Relaxed point defects in CaBe2N2 (I4/mcm)

Each is one defect in a periodic cell, named by the atoms that it adds and removes. Nearby atoms may have rearranged, and its site needn't be the most stable one. Unless it was free, the lattice is the bulk crystal's, which may come from another functional.

One N vacancy (Be48Ca24N47), relaxed in r2SCAN:
119
Lattice="0 11.0417 0 11.0417 0 0 13.8021 13.8021 -10.4961" pbc="T T T"
Be 15.892 14.524 -10.494
N 23.067 14.786 -10.494
N 20.275 15.63 -10.493
N 14.832 15.728 -10.494
Be 24.209 15.928 -10.493
N 24.009 17.593 -10.494
N 21.17 18.369 -10.494
Be 22.806 18.653 -10.494
N 23.911 23.036 -10.493
N 15.609 23.93 -10.494
Ca 13.804 13.795 -8.716
Ca 19.332 13.796 -8.736
Ca 16.623 16.481 -8.654
Ca 22.076 16.564 -8.716
Ca 19.343 19.32 -8.706
Ca 13.72 19.383 -8.654
Ca 16.56 22.103 -8.706
Ca 22.077 22.092 -8.736
N 17.494 9.213 -6.969
N 9.213 10.1 -6.962
Be 18.622 10.341 -6.965
Be 20.014 11.732 -6.962
N 18.381 11.973 -6.962
N 10.099 12.86 -6.952
Be 17.258 13.102 -6.95
N 14.734 15.617 -6.961
Be 13.101 15.861 -6.953
Be 14.492 17.252 -6.987
N 12.856 17.494 -6.961
N 15.619 18.379 -7.006
Be 17.254 18.62 -6.977
Be 10.342 20.019 -6.95
Be 15.86 20.014 -6.977
N 11.976 9.213 -6.946
N 14.729 10.099 -6.947
Be 13.095 10.352 -6.921
Be 14.494 11.733 -6.939
N 12.862 11.98 -6.93
N 15.625 12.856 -6.946
Be 11.731 13.102 -6.944
Be 10.341 14.492 -6.944
Be 15.858 14.485 -6.932
N 11.974 14.734 -6.938
N 17.494 14.736 -6.946
N 9.219 15.622 -6.93
Be 18.634 15.855 -6.921
Be 20.014 17.254 -6.939
N 18.381 17.489 -6.947
N 10.096 18.385 -6.946
Be 11.724 18.618 -6.932
Ca 8.263 8.284 -5.252
Ca 11.02 11.04 -5.25
Ca 16.565 11.023 -5.252
Ca 8.28 13.781 -5.25
Ca 13.784 13.802 -5.252
Ca 11.042 16.545 -5.252
Ca 13.804 8.267 -5.236
Ca 16.548 16.564 -5.236
Be 8.964 4.816 -3.563
N 11.969 7.34 -3.554
Be 10.335 7.593 -3.575
Be 11.733 8.974 -3.555
N 10.102 9.22 -3.56
N 12.866 10.096 -3.551
Be 13.097 11.724 -3.563
N 6.46 12.862 -3.56
Be 4.833 13.095 -3.575
Be 6.214 14.494 -3.555
N 15.621 14.73 -3.554
N 7.335 15.627 -3.551
Be 14.494 4.819 -3.521
Be 7.583 6.218 -3.547
Be 13.1 6.213 -3.521
N 9.217 6.453 -3.548
N 14.735 6.454 -3.538
N 6.453 7.34 -3.54
Be 4.821 7.582 -3.535
Be 6.213 8.973 -3.539
N 15.622 9.214 -3.54
N 7.339 10.1 -3.547
Be 8.971 10.342 -3.547
Be 14.499 10.343 -3.547
Be 7.581 11.732 -3.547
N 9.214 11.974 -3.543
N 14.734 11.977 -3.548
N 11.974 12.857 -3.53
Be 10.341 13.101 -3.541
Be 11.732 14.493 -3.503
N 10.097 14.735 -3.53
N 12.86 15.62 -3.487
Ca 2.822 2.676 -1.839
Ca 8.278 2.76 -1.781
Ca 5.541 5.52 -1.786
Ca 10.957 5.583 -1.839
Ca 2.759 8.301 -1.786
Ca 8.275 8.289 -1.762
Ca 5.528 11.035 -1.762
Ca 11.041 11.038 -1.781
Be 7.605 0.713 0.001
N 3.727 0.921 0
Be 4.839 2.052 0.001
Be 0.767 3.528 0.001
Be 6.229 3.454 0
N 4.561 3.686 -0.003
Be 3.5 4.831 -0.002
Be 7.577 6.216 0.001
Be 2.07 6.26 -0.002
N 3.667 6.427 -0.007
N 9.203 6.488 0
N 0.926 7.322 -0.003
N 6.438 7.325 -0.002
Be 4.812 7.573 -0.002
Be 10.333 7.599 0.001
Be 0.694 8.99 0
Be 6.213 8.973 -0.001
N 4.565 9.199 -0.002
N 7.35 10.111 0
Be 3.456 10.338 0.001
Be 8.994 10.366 0.001
